Relaxed structures: YOI on PtSe2

In the stack, the two sheets are strained by up to about 3% to share a cell.

The stack (I24O24Pt15Se30Y24), relaxed in r2SCAN+rVV10:
117
Lattice="11.0764 0 0 -5.5382 16.3046 0 0 0 26.3301" pbc="T T F"
Se 1.847 1.097 7.029
Se 5.53 1.104 7.02
Se 9.238 1.104 7.018
Se 0.006 4.36 7.023
Se 3.688 4.358 7.024
Se 7.383 4.367 7.021
Se -1.843 7.626 7.024
Se 1.847 7.614 7.02
Se 5.536 7.625 7.024
Se -3.692 10.885 7.029
Se -0.003 10.882 7.02
Se 3.695 10.88 7.018
Se -1.85 14.145 7.027
Se 1.845 14.143 7.015
Se 5.544 14.145 7.025
Pt 0.001 0 8.331
Pt 3.693 -0.001 8.335
Pt 7.384 0.003 8.312
Pt 1.847 3.258 8.333
Pt 5.537 3.263 8.326
Pt 9.232 3.264 8.323
Pt 0.002 6.52 8.329
Pt 3.692 6.519 8.328
Pt 7.384 6.525 8.328
Pt -1.844 9.784 8.332
Pt 1.847 9.778 8.318
Pt 5.537 9.783 8.331
Pt -3.692 13.044 8.337
Pt 0.001 13.043 8.324
Pt 3.693 13.042 8.319
Se -0.007 2.16 9.638
Se 3.698 2.158 9.64
Se 7.387 2.166 9.616
Se 1.846 5.412 9.635
Se 5.544 5.425 9.633
Se 9.226 5.427 9.631
Se 0.005 8.678 9.631
Se 3.688 8.675 9.628
Se 7.385 8.687 9.64
Se -1.841 11.944 9.642
Se 1.849 11.936 9.614
Se 5.532 11.943 9.638
Se -3.693 15.202 9.647
Se 0.013 15.205 9.625
Se 3.682 15.205 9.619
I 1.697 1.527 13.31
I 7.23 1.514 13.335
I -1.07 4.237 13.314
I 4.459 4.242 13.311
I 1.694 6.974 13.31
I 7.233 6.954 13.308
I -1.082 9.686 13.313
I 4.471 9.691 13.318
I -3.84 12.4 13.311
I 1.691 12.409 13.339
I -1.088 15.115 13.325
I 4.477 15.114 13.333
Y 4.462 1.528 15.23
Y 10.003 1.528 15.231
Y 1.694 4.245 15.228
Y 7.232 4.247 15.23
Y -1.075 6.964 15.228
Y 4.464 6.964 15.228
Y 1.694 9.681 15.23
Y 7.233 9.683 15.228
Y -1.077 12.399 15.23
Y 4.465 12.399 15.231
Y -3.844 15.116 15.229
Y 1.694 15.116 15.234
O 0.31 0.171 16.336
O 3.078 0.171 16.336
O 5.846 0.171 16.337
O 8.618 0.171 16.337
O 0.31 2.888 16.335
O 3.078 2.888 16.334
O 5.847 2.889 16.334
O 8.617 2.889 16.335
O 0.309 5.606 16.332
O 3.078 5.606 16.332
O 5.847 5.606 16.334
O 8.617 5.606 16.333
O -2.46 8.323 16.333
O 0.309 8.323 16.334
O 3.079 8.323 16.333
O 5.848 8.323 16.332
O -2.46 11.04 16.335
O 0.309 11.04 16.335
O 3.079 11.04 16.335
O 5.849 11.04 16.335
O -2.46 13.757 16.336
O 0.308 13.758 16.337
O 3.079 13.758 16.337
O 5.849 13.757 16.337
Y 1.694 1.528 17.441
Y 7.232 1.529 17.44
Y -1.075 4.246 17.44
Y 4.463 4.246 17.44
Y 1.694 6.963 17.44
Y 7.232 6.964 17.44
Y -1.075 9.681 17.44
Y 4.464 9.681 17.44
Y -3.844 12.399 17.442
Y 1.694 12.399 17.44
Y -1.076 15.116 17.441
Y 4.464 15.116 17.441
I 4.464 1.529 19.352
I 10.002 1.529 19.352
I 1.695 4.246 19.351
I 7.233 4.246 19.351
I -1.074 6.963 19.351
I 4.464 6.963 19.351
I 1.695 9.68 19.351
I 7.233 9.68 19.351
I -1.074 12.398 19.352
I 4.464 12.398 19.352
I -3.843 15.116 19.352
I 1.695 15.116 19.352
